Relaxed structures from a DFT study of these cases:
- tetrakis(dimethylamido)hafnium adsorbed on a full inhibitor layer of butylphosphonic acid (bound by BuPO3H2 + OH* → PC4H10O3* + H2O; 3.3 per nm²) on amorphous HfO2 with 6.7 OH per nm²
- the reaction [C4H10O3P]H* + Hf(NMe2)4 → [C4H10O3P]Hf(NMe2)3* + HNMe2 (Hf(NMe2)4 = tetrakis(dimethylamido)hafnium) at a full inhibitor layer of butylphosphonic acid (bound by BuPO3H2 + OH* → PC4H10O3* + H2O; 3.3 per nm²) on amorphous HfO2 with 6.7 OH per nm²
- the reaction Hf(NMe2)4 → HfC8H24N4(H)* (in which the surface's O-H bond parts, with what it took from the surface in brackets; Hf(NMe2)4 = tetrakis(dimethylamido)hafnium) at a full inhibitor layer of butylphosphonic acid (bound by BuPO3H2 + OH* → PC4H10O3* + H2O; 3.3 per nm²) on amorphous HfO2 with 6.7 OH per nm²
- the reaction O-H* + Hf(NMe2)4 → O-Hf(NMe2)3* + HNMe2 (Hf(NMe2)4 = tetrakis(dimethylamido)hafnium) at a full inhibitor layer of butylphosphonic acid (bound by BuPO3H2 + OH* → PC4H10O3* + H2O; 3.3 per nm²) on amorphous HfO2 with 6.7 OH per nm²
- tetrakis(dimethylamido)hafnium adsorbed on a full inhibitor layer of butylphosphonic acid (bound by BuPO3H2 + OH* → PC4H10O3* + H2O; 3.3 per nm²), less one molecule per cell, on amorphous HfO2 with 6.7 OH per nm²
- the reaction Hf(NMe2)4 → HfC8H24N4(H)* (in which the surface's O-H bond parts, with what it took from the surface in brackets; Hf(NMe2)4 = tetrakis(dimethylamido)hafnium) at a full inhibitor layer of butylphosphonic acid (bound by BuPO3H2 + OH* → PC4H10O3* + H2O; 3.3 per nm²), less one molecule per cell, on amorphous HfO2 with 6.7 OH per nm²
- the reaction O-H* + Hf(NMe2)4 → O-Hf(NMe2)3* + HNMe2 (Hf(NMe2)4 = tetrakis(dimethylamido)hafnium) at a full inhibitor layer of butylphosphonic acid (bound by BuPO3H2 + OH* → PC4H10O3* + H2O; 3.3 per nm²), less one molecule per cell, on amorphous HfO2 with 6.7 OH per nm²
- the reaction [C4H9O3P]H* + Hf(NMe2)4 → [C4H9O3P]Hf(NMe2)3* + HNMe2 (Hf(NMe2)4 = tetrakis(dimethylamido)hafnium) at a full inhibitor layer of butylphosphonic acid (bound by BuPO3H2 + OH* → PC4H10O3* + H2O; 3.3 per nm²), less one molecule per cell, on amorphous HfO2 with 6.7 OH per nm²

They can include metastable forms and reference structures, such as a clean host or a free molecule. Learned potentials proposed many of the starting structures, and made any amorphous part.

A slab (C24H74Hf29N4O71P4), relaxed in r2SCAN+rVV10 with the first 49 atoms held:
206
Lattice="11.0452 0 0 -0.3012 10.8186 0 0 0 35" pbc="T T F"
H 3.936 6.808 6
O 4.147 7.473 6.655
H 0.503 1.544 7.021
H 2.618 3.776 7.005
O 1.034 0.885 7.479
O 1.971 3.436 7.627
H 6.892 8.544 7.691
O 1.544 9.102 7.869
O 9.528 8.735 8.066
Hf 3.057 7.979 8.209
H 4.377 10.627 8.22
O 2.018 6.307 8.3
O 4.565 9.685 8.311
O 6.901 8.257 8.61
Hf -0.088 9.996 8.559
O 10.165 4.413 8.75
Hf 2.333 1.742 8.914
O 4.261 1.958 8.916
Hf 1.026 4.792 8.981
H 6.879 6.044 8.958
O 9.872 0.572 9.287
O 6.962 5.309 9.578
O 7.571 2.533 9.751
Hf 8.725 8.243 9.782
O 1.72 0.124 9.932
Hf 5.617 9.168 10.042
O 1.548 3.061 10.13
Hf 8.717 4.309 10.109
O 3.958 7.954 10.117
Hf 5.618 2.347 10.356
O 9.403 6.454 10.389
O 10.53 9.066 10.431
O 5.564 0.263 10.567
Hf 8.797 1.012 10.78
O 7.66 9.826 10.836
O 0.983 5.385 10.872
O 5.046 4.194 10.951
O 6.887 7.56 10.973
O 9.74 2.813 11.216
Hf 6.206 5.764 11.69
O 1.466 8.172 11.661
Hf 0.733 10.249 11.7
Hf -0.152 6.857 11.828
Hf 0.517 3.438 11.92
O 7.726 4.499 11.956
O 4.279 2.079 12.061
O 6.846 1.814 12.203
Hf 3.387 7.977 12.179
O 5.192 9.052 12.168
O 9.931 0.141 12.257
O 0.949 1.448 12.289
O 4.2 6.106 12.338
O 10.361 5.022 12.65
O 2.813 10.166 12.563
Hf 5.112 0.289 12.696
Hf 3.99 4.023 12.72
Hf 7.377 8.692 12.749
O 9.399 8.091 12.763
O 2.132 3.674 13.18
O 6.76 6.854 13.41
O 6.691 10.455 13.534
Hf 7.431 3.082 13.639
O 0.45 9.896 13.696
Hf 10.779 1.05 13.932
O 5.589 4.045 13.932
O 0.381 6.882 13.903
O 8.835 1.734 14.202
O -0.02 3.106 14.217
O 3.134 8.082 14.235
O 8.235 4.844 14.51
O 4.407 0.225 14.594
Hf 10.257 5.052 14.687
Hf 10.17 8.552 14.703
O 3.27 5.136 14.838
O 7.951 8.668 14.849
Hf 2.26 10.146 14.76
O 1.62 1.16 14.967
H 4.822 7.165 15.075
Hf 7.915 0.13 15.187
O 6.617 1.87 15.33
Hf 1.878 3.252 15.265
Hf 7.462 6.613 15.339
Hf 1.931 6.854 15.319
O 9.637 10.488 15.356
O 0.962 5.078 15.75
O 5.373 6.62 15.66
O 9.547 6.795 15.686
O 0.969 8.633 15.77
O 3.823 2.781 15.948
Hf 4.812 4.583 15.932
H 7.509 4.079 16.354
Hf 5.056 1.147 16.494
O 9.656 3.968 16.537
O 6.173 10.331 16.521
O 6.82 4.729 16.569
H 10.252 0.818 16.754
O 2.996 10.615 16.845
O 9.701 1.529 17.137
O 0.839 2.789 17.054
O 2.712 7.076 17.162
H 6.186 9.644 17.198
P 10.402 2.95 17.376
H 9.823 6.831 17.443
O 7.374 7.336 17.405
O 3.999 5.011 17.738
H 7.276 4.916 17.979
H 0.467 10.117 18.162
O 5.513 1.558 18.288
P 3.319 6.276 18.332
H 7.641 0.786 18.402
O 9.637 6.912 18.414
H 1.223 8.553 18.403
P 2.799 10.374 18.398
P 8.072 6.767 18.629
C 1.232 9.589 18.744
O 7.74 5.256 18.813
H 1.01 6.002 18.828
O 4.036 9.536 18.823
H 8.116 10.062 18.826
H 4.099 8.473 18.936
C 10.123 3.282 19.097
O 4.271 7.134 19.116
C 8.044 0.209 19.231
O 3.145 0.841 19.171
H 3.693 3.066 19.335
H 9.062 3.069 19.261
H 10.241 4.358 19.253
H 1.944 4.62 19.349
C 1.929 5.713 19.347
H 8.94 0.731 19.602
H 0.042 1.448 19.732
H 5.799 4.222 19.764
H 0.965 2.891 20.019
H 7.163 8.447 19.992
C -0.045 2.49 20.059
C 7.706 7.519 20.2
H 9.901 9.6 20.164
C 0.985 9.73 20.247
N 7.048 0.067 20.257
N 4.124 3.059 20.257
H 4.404 5.165 20.286
Hf 5.179 0.991 20.414
C 4.953 4.241 20.446
H 10.704 8.065 20.403
H 1.011 10.788 20.514
H 8.673 7.798 20.62
H 1.896 7.354 20.743
C 10.723 9.117 20.703
C 1.934 6.265 20.772
H 1.826 9.289 20.787
H 7.544 2.801 20.912
H 5.863 6.697 20.914
H 7.208 5.586 21.026
H 5.26 8.874 21.04
H 2.501 2.09 21.143
C 6.918 6.626 21.175
C 3.107 2.977 21.302
H 2.459 3.852 21.319
H 2.884 6.027 21.257
H -0.148 6.215 21.323
H 0.645 4.672 21.414
H 9.557 1.844 21.456
C 10.396 2.537 21.462
H 5.314 4.235 21.468
H 7.902 9.583 21.471
C 7.361 10.529 21.524
H 9.95 3.523 21.631
C 0.788 5.733 21.623
H 3.684 8.317 21.601
N 4.001 10.414 21.713
H 8.401 0.456 21.849
C 4.484 9.053 21.781
C 7.176 2.791 21.943
N 5.967 2.03 22.076
C 10.514 9.253 22.203
H 3.611 2.912 22.266
H 7.061 3.844 22.258
H 6.617 10.447 22.315
H 0.808 1.265 22.459
H 9.562 8.833 22.528
H 10.517 10.301 22.503
C 0.257 2.19 22.633
H 7.972 2.385 22.586
H 9.3 6.73 22.604
C 7.138 6.964 22.651
H 2.193 9.872 22.682
H 2.898 0.766 22.777
H 0.987 2.974 22.842
H 7.093 8.044 22.807
H 0.26 8.747 22.758
H 4.897 8.825 22.778
C 3.029 10.585 22.765
C 1.042 5.916 23.112
H 8.438 5.311 23.181
C 8.445 6.403 23.196
H 6.304 6.544 23.223
H 1.911 5.329 23.425
H 1.255 6.959 23.356
C 5.627 1.996 23.473
H 10.707 2.051 23.539
H 4.706 1.457 23.665
H 0.188 5.597 23.712
H 3.471 10.406 23.761
H 5.51 3.016 23.892
H 6.422 1.515 24.075
H 8.623 6.725 24.224

A slab (C22H67Hf29N3O71P4), relaxed in r2SCAN+rVV10 with the first 49 atoms held:
196
Lattice="11.0452 0 0 -0.3012 10.8186 0 0 0 35" pbc="T T F"
H 3.936 6.808 6
O 4.147 7.473 6.655
H 0.503 1.544 7.021
H 2.618 3.776 7.005
O 1.034 0.885 7.479
O 1.971 3.436 7.627
H 6.892 8.544 7.691
O 1.544 9.102 7.869
O 9.528 8.735 8.066
Hf 3.057 7.979 8.209
H 4.377 10.627 8.22
O 2.018 6.307 8.3
O 4.565 9.685 8.311
O 6.901 8.257 8.61
Hf -0.088 9.996 8.559
O 10.165 4.413 8.75
Hf 2.333 1.742 8.914
O 4.261 1.958 8.916
Hf 1.026 4.792 8.981
H 6.879 6.044 8.958
O 9.872 0.572 9.287
O 6.962 5.309 9.578
O 7.571 2.533 9.751
Hf 8.725 8.243 9.782
O 1.72 0.124 9.932
Hf 5.617 9.168 10.042
O 1.548 3.061 10.13
Hf 8.717 4.309 10.109
O 3.958 7.954 10.117
Hf 5.618 2.347 10.356
O 9.403 6.454 10.389
O 10.53 9.066 10.431
O 5.564 0.263 10.567
Hf 8.797 1.012 10.78
O 7.66 9.826 10.836
O 0.983 5.385 10.872
O 5.046 4.194 10.951
O 6.887 7.56 10.973
O 9.74 2.813 11.216
Hf 6.206 5.764 11.69
O 1.466 8.172 11.661
Hf 0.733 10.249 11.7
Hf -0.152 6.857 11.828
Hf 0.517 3.438 11.92
O 7.726 4.499 11.956
O 4.279 2.079 12.061
O 6.846 1.814 12.203
Hf 3.387 7.977 12.179
O 5.192 9.052 12.168
O 9.943 0.157 12.262
O 0.986 1.45 12.303
O 4.214 6.094 12.377
O 10.338 5.023 12.64
O 2.814 10.144 12.564
Hf 5.15 0.303 12.662
Hf 7.381 8.693 12.741
Hf 4.039 4.001 12.788
O 9.394 8.086 12.758
O 2.143 3.806 13.16
O 6.74 6.871 13.428
O 6.687 10.456 13.511
Hf 7.434 3.094 13.654
O 0.432 9.881 13.685
Hf 10.809 1.054 13.949
O 0.378 6.878 13.911
O 5.63 4.068 14.011
O 8.865 1.745 14.232
O 0.014 3.111 14.161
O 3.102 8.044 14.231
O 4.397 0.298 14.533
O 8.194 4.856 14.538
Hf 10.212 5.049 14.669
Hf 10.172 8.561 14.703
Hf 2.259 10.096 14.702
O 7.947 8.723 14.823
O 1.616 1.111 15.019
O 3.269 5.101 15.076
H 4.78 6.915 15.1
Hf 7.923 0.137 15.153
O 6.609 1.825 15.215
Hf 1.873 3.325 15.229
Hf 7.424 6.646 15.345
Hf 1.923 6.81 15.361
O 9.649 10.524 15.401
O 3.794 2.721 15.584
O 9.515 6.802 15.674
O 0.879 5.091 15.753
O 5.366 6.508 15.756
O 0.944 8.618 15.765
Hf 4.915 4.413 16.175
Hf 4.973 1.201 16.31
O 9.669 3.769 16.422
O 3.27 10.146 16.626
H 7.617 4.28 16.66
O 6.256 10.551 16.684
H 10.244 0.805 16.777
O 6.965 4.996 16.768
O 0.934 2.843 17.09
H 6.216 9.662 17.07
O 2.457 7.006 17.334
H 10.029 7.354 17.28
O 7.389 7.816 17.319
O 9.916 1.45 17.449
P 10.487 2.937 17.397
O 5.454 2.837 17.515
H 1.152 0.21 17.83
O 3.778 4.897 17.843
H 7.621 5.512 18.106
O 9.821 7.792 18.144
P 3.072 10.346 18.164
O 3.963 0.978 18.263
H 7.556 1.509 18.283
H 0.991 9.329 18.259
P 3.255 6.231 18.382
P 8.306 7.488 18.476
C 1.337 10.336 18.522
H 10.33 4.714 18.828
O 8.21 5.963 18.792
O 4.478 7.069 18.815
H 4.245 8.089 18.883
C 10.127 3.65 18.988
O 3.859 9.416 19.024
H 9.037 3.594 19.082
H 7.641 0.02 19.22
C 7.694 1.116 19.29
H 6.48 4.161 19.263
H 1.194 5.737 19.444
H 8.708 1.373 19.607
Hf 4.946 2.422 19.632
H 5.93 5.737 19.742
H 9.967 10.644 19.712
C 2.203 5.952 19.81
H 8.438 9.349 19.912
C 8.08 8.329 20.026
C 1.036 10.684 19.977
H 1.425 0.944 20.113
C 6.124 4.74 20.131
N 6.722 1.671 20.195
H 0.821 3.239 20.195
H 6.058 9.045 20.166
H 10.668 9.116 20.19
C 10.777 3.187 20.279
H 2.587 5.059 20.31
H 1.835 8.036 20.271
C 10.706 10.192 20.383
H 10.527 2.142 20.479
H 6.213 7.338 20.476
H 1.789 10.238 20.631
N 4.947 4.142 20.724
H 8.81 7.817 20.665
C 6.689 8.299 20.655
H 6.971 4.779 20.833
C 2.217 7.143 20.773
H 3.256 7.372 21.026
N 3.948 1.422 21.175
H 10.593 5.105 21.209
H 4.906 10.566 21.19
H 9.191 4.09 21.405
C 10.287 4.076 21.421
H 2.526 2.92 21.541
C 7.186 1.698 21.564
H 8.127 2.26 21.653
C 4.412 0.196 21.781
C 10.349 10.466 21.835
H 4.623 5.86 21.901
H 0.364 7.024 21.879
H 3.313 10.26 21.875
H 7.38 0.688 21.95
C 2.922 2.008 21.996
C 4.657 4.763 21.989
H 10.67 0.714 22.061
C 1.437 6.897 22.063
H 9.349 10.098 22.079
H 2.067 1.329 22.151
H 6.442 2.164 22.213
C 6.715 8.54 22.165
H 3.701 4.434 22.391
H 1.572 5.856 22.377
H 7.141 9.524 22.384
H 5.678 8.58 22.511
H 0.009 9.978 22.511
H 5.43 4.533 22.743
H 7.09 6.473 22.714
H 8.54 7.478 22.736
H 4.793 0.37 22.803
C 10.77 3.665 22.803
H 0.815 3.618 22.853
C 7.468 7.471 22.95
H 1.825 8.868 22.889
H 3.291 2.272 23.004
H 10.387 2.68 23.08
C 1.884 7.82 23.188
H 2.925 7.62 23.455
H 10.433 4.375 23.561
H 7.358 7.626 24.024
H 1.275 7.69 24.084

A slab (C16H50Hf28O71P4), relaxed in r2SCAN+rVV10 with the first 49 atoms held:
169
Lattice="11.0452 0 0 -0.3012 10.8186 0 0 0 32.5" pbc="T T F"
H 3.936 6.808 6
O 4.147 7.473 6.655
H 0.503 1.544 7.021
H 2.618 3.776 7.005
O 1.034 0.885 7.479
O 1.971 3.436 7.627
H 6.892 8.544 7.691
O 1.544 9.102 7.869
O 9.528 8.735 8.066
Hf 3.057 7.979 8.209
H 4.377 10.627 8.22
O 2.018 6.307 8.3
O 4.565 9.685 8.312
O 6.901 8.257 8.61
Hf -0.088 9.996 8.559
O 10.165 4.413 8.75
Hf 2.333 1.742 8.914
O 4.261 1.958 8.916
Hf 1.026 4.792 8.981
H 6.879 6.044 8.958
O 9.872 0.572 9.287
O 6.962 5.309 9.578
O 7.571 2.533 9.751
Hf 8.725 8.243 9.782
O 1.72 0.124 9.932
Hf 5.617 9.168 10.042
O 1.548 3.061 10.13
Hf 8.717 4.309 10.109
O 3.958 7.954 10.117
Hf 5.618 2.347 10.356
O 9.403 6.454 10.389
O 10.53 9.066 10.431
O 5.564 0.263 10.567
Hf 8.797 1.012 10.78
O 7.66 9.826 10.836
O 0.983 5.385 10.872
O 5.046 4.194 10.951
O 6.887 7.56 10.973
O 9.74 2.813 11.216
Hf 6.206 5.764 11.69
O 1.466 8.172 11.661
Hf 0.733 10.249 11.7
Hf -0.152 6.857 11.828
Hf 0.517 3.438 11.92
O 7.726 4.499 11.956
O 4.279 2.079 12.061
O 6.846 1.814 12.203
Hf 3.387 7.977 12.179
O 5.192 9.052 12.168
O 9.941 0.153 12.268
O 0.982 1.45 12.308
O 4.205 6.096 12.37
O 2.814 10.143 12.572
Hf 5.155 0.304 12.668
O 10.36 5.025 12.657
Hf 7.399 8.704 12.726
Hf 4.017 4.006 12.761
O 9.411 8.076 12.762
O 2.133 3.762 13.181
O 6.751 6.883 13.394
O 6.687 10.457 13.493
Hf 7.45 3.099 13.643
O 0.44 9.873 13.694
Hf 10.824 1.054 13.959
O 5.624 4.085 13.957
O 0.368 6.875 13.954
O 8.881 1.754 14.221
O 0.001 3.115 14.205
O 3.081 8.034 14.238
O 8.211 4.867 14.506
O 4.398 0.258 14.556
Hf 10.214 5.069 14.697
Hf 10.177 8.549 14.726
Hf 2.254 10.075 14.72
O 7.975 8.757 14.79
H 4.741 6.968 14.928
O 1.633 1.111 15.027
O 3.246 5.1 15.045
Hf 7.94 0.15 15.125
O 6.583 1.81 15.123
Hf 1.863 3.313 15.259
Hf 7.407 6.662 15.312
Hf 1.928 6.809 15.422
O 9.67 10.527 15.414
O 5.31 6.571 15.603
O 3.785 2.731 15.687
O 9.485 6.823 15.734
O 0.884 5.085 15.799
O 0.959 8.623 15.806
Hf 4.953 4.499 16.051
Hf 5.001 1.183 16.292
O 9.606 3.886 16.502
H 10.126 0.815 16.74
O 6.894 5.145 16.689
O 3.257 10.116 16.688
O 6.303 10.566 16.671
H 7.551 4.444 16.808
H 6.267 9.63 16.937
O 0.806 2.795 17.091
O 7.149 7.889 17.148
O 9.702 1.476 17.344
O 5.771 2.878 17.312
P 10.363 2.935 17.405
O 2.545 6.929 17.385
H 9.426 6.876 17.508
O 4.079 4.959 17.837
H 1.315 0.614 17.897
H 5.413 2.964 18.202
P 3.115 10.484 18.194
O 4.182 0.99 18.271
H 0.92 9.71 18.277
P 3.361 6.173 18.443
O 9.15 7.028 18.454
P 7.734 7.711 18.527
H 8.471 9.957 18.585
C 1.383 10.658 18.578
H 8.028 4.115 18.773
C 10.04 3.413 19.099
O 4.357 7.125 19.109
H 3.977 8.455 19.062
H 8.125 2.409 19.156
H 10.437 4.425 19.227
H 1.696 4.688 19.182
O 3.764 9.49 19.165
H 5.879 6.893 19.329
C 7.902 9.325 19.277
H 6.884 9.737 19.303
C 8.539 3.39 19.41
O 6.887 6.819 19.475
C 2.261 5.486 19.676
H 0.547 6.795 19.666
H 1.851 2.276 19.771
H 10.597 2.746 19.765
C 1.366 0.197 20.032
H 0.278 0.295 20.117
H 6.18 4.347 20.446
H 2.915 4.998 20.408
C 1.327 6.477 20.367
H 3.109 1.356 20.549
C 2.024 1.488 20.513
H 9.187 0.656 20.637
H 9.571 9.055 20.613
H 1.88 7.38 20.651
C 8.52 9.355 20.671
H 1.353 10.188 20.688
H 6.324 2.642 20.888
C 8.206 3.72 20.859
C 6.703 3.645 21.1
H 8.571 4.725 21.095
H 8.02 8.625 21.316
C 8.417 10.739 21.303
H 7.663 0.207 21.369
H 0.253 4.893 21.354
H 8.731 3.028 21.529
H 9.84 6.896 21.535
C 0.691 5.864 21.612
C 1.517 1.924 21.88
H 0.439 2.111 21.867
H 6.441 3.89 22.131
H 2.01 2.84 22.213
C 10.669 6.752 22.231
H 1.479 5.654 22.344
H 0.024 7.739 22.477
H 1.703 1.153 22.632
H 10.123 10.539 22.623
C 9.062 10.793 22.679
H 9.282 0.968 23.124
H 10.264 6.317 23.147
H 8.587 10.082 23.359

A slab (C16H50Hf28O71P4), relaxed in r2SCAN+rVV10 with the first 49 atoms held:
169
Lattice="11.0452 0 0 -0.3012 10.8186 0 0 0 32.5" pbc="T T F"
H 3.936 6.808 6
O 4.147 7.473 6.655
H 0.503 1.544 7.021
H 2.618 3.776 7.005
O 1.034 0.885 7.479
O 1.971 3.436 7.627
H 6.892 8.544 7.691
O 1.544 9.102 7.869
O 9.528 8.735 8.066
Hf 3.057 7.979 8.209
H 4.377 10.627 8.22
O 2.018 6.307 8.3
O 4.565 9.685 8.312
O 6.901 8.257 8.61
Hf -0.088 9.996 8.559
O 10.165 4.413 8.75
Hf 2.333 1.742 8.914
O 4.261 1.958 8.916
Hf 1.026 4.792 8.981
H 6.879 6.044 8.958
O 9.872 0.572 9.287
O 6.962 5.309 9.578
O 7.571 2.533 9.751
Hf 8.725 8.243 9.782
O 1.72 0.124 9.932
Hf 5.617 9.168 10.042
O 1.548 3.061 10.13
Hf 8.717 4.309 10.109
O 3.958 7.954 10.117
Hf 5.618 2.347 10.356
O 9.403 6.454 10.389
O 10.53 9.066 10.431
O 5.564 0.263 10.567
Hf 8.797 1.012 10.78
O 7.66 9.826 10.836
O 0.983 5.385 10.872
O 5.046 4.194 10.951
O 6.887 7.56 10.973
O 9.74 2.813 11.216
Hf 6.206 5.764 11.69
O 1.466 8.172 11.661
Hf 0.733 10.249 11.7
Hf -0.152 6.857 11.828
Hf 0.517 3.438 11.92
O 7.726 4.499 11.956
O 4.279 2.079 12.061
O 6.846 1.814 12.203
Hf 3.387 7.977 12.179
O 5.192 9.052 12.168
O 9.939 0.153 12.269
O 0.98 1.449 12.309
O 4.204 6.095 12.369
O 2.815 10.145 12.573
Hf 5.154 0.304 12.67
O 10.358 5.023 12.652
Hf 7.396 8.704 12.728
Hf 4.018 4.007 12.762
O 9.408 8.077 12.76
O 2.134 3.761 13.18
O 6.746 6.882 13.396
O 6.685 10.457 13.5
Hf 7.445 3.094 13.65
O 0.438 9.873 13.692
O 0.37 6.876 13.943
Hf 10.821 1.052 13.961
O 5.62 4.078 13.967
O 8.876 1.75 14.228
O 0.001 3.113 14.204
O 3.087 8.036 14.236
O 8.211 4.861 14.503
O 4.4 0.26 14.562
Hf 10.215 5.065 14.689
Hf 10.174 8.549 14.721
Hf 2.253 10.078 14.717
O 7.973 8.752 14.79
O 1.633 1.109 15.025
O 3.249 5.095 15.041
H 4.743 6.98 14.958
Hf 7.938 0.145 15.136
O 6.58 1.806 15.139
Hf 1.864 3.315 15.26
Hf 7.409 6.655 15.312
Hf 1.93 6.81 15.41
O 9.668 10.526 15.417
O 5.316 6.572 15.624
O 3.781 2.725 15.701
O 9.492 6.813 15.716
O 0.885 5.09 15.795
O 0.956 8.621 15.798
Hf 4.948 4.492 16.061
Hf 4.998 1.175 16.306
O 9.602 3.89 16.502
O 6.892 5.131 16.684
O 3.253 10.116 16.688
O 6.309 10.563 16.695
H 10.122 0.827 16.766
H 7.556 4.439 16.817
H 6.288 9.633 16.98
O 0.803 2.804 17.08
O 7.236 7.876 17.166
O 5.753 2.873 17.334
O 2.585 6.97 17.348
O 9.702 1.49 17.368
P 10.364 2.948 17.411
H 9.453 6.706 17.457
H 1.314 0.724 17.821
O 4.046 4.961 17.842
H 0.841 9.805 18.074
H 5.379 2.95 18.219
P 3.051 10.497 18.184
O 4.154 0.981 18.284
P 3.395 6.226 18.418
O 9.16 6.763 18.409
P 7.814 7.573 18.527
C 1.307 10.714 18.473
H 7.98 3.874 18.775
H 9.008 9.57 18.782
O 4.439 7.168 19.021
H 3.965 8.508 19.038
C 10.075 3.456 19.101
H 10.396 4.501 19.163
H 1.448 5.162 19.195
O 3.593 9.476 19.195
H 5.891 6.856 19.263
H 7.33 9.771 19.256
O 6.896 6.718 19.436
C 8.199 9.11 19.36
H 8.291 2.295 19.468
C 8.602 3.345 19.502
C 2.266 5.687 19.698
H 10.714 2.869 19.767
C 1.191 0.163 19.918
H 0.106 0.332 19.922
H 1.817 2.223 19.889
H 1.314 7.612 19.956
H 2.799 4.944 20.302
H 6.225 4.329 20.515
H 1.069 10.089 20.527
C 1.884 1.36 20.562
C 1.755 6.826 20.58
H 2.953 1.152 20.665
C 8.577 8.938 20.837
C 8.314 3.925 20.881
H 8.6 4.983 20.887
H 9.136 8.006 20.976
H 10.848 6.085 21.098
H 2.609 7.282 21.093
H 9.262 9.743 21.122
H 6.529 2.748 21.248
C 6.841 3.796 21.243
H 6.644 8.209 21.452
H 8.936 3.425 21.632
C 0.731 6.361 21.61
H 6.874 9.932 21.679
H 0.227 1.933 21.847
C 7.372 8.96 21.772
C 1.292 1.694 21.924
H 1.094 5.446 22.094
H 6.629 4.214 22.229
H 0.115 8.355 22.211
H 1.791 2.551 22.381
H 1.387 0.848 22.61
C 0.455 7.423 22.667
H 1.361 7.647 23.235
C 7.768 8.714 23.22
H 8.211 7.722 23.337
H 10.733 7.102 23.373
H 8.506 9.447 23.558
H 6.907 8.775 23.887
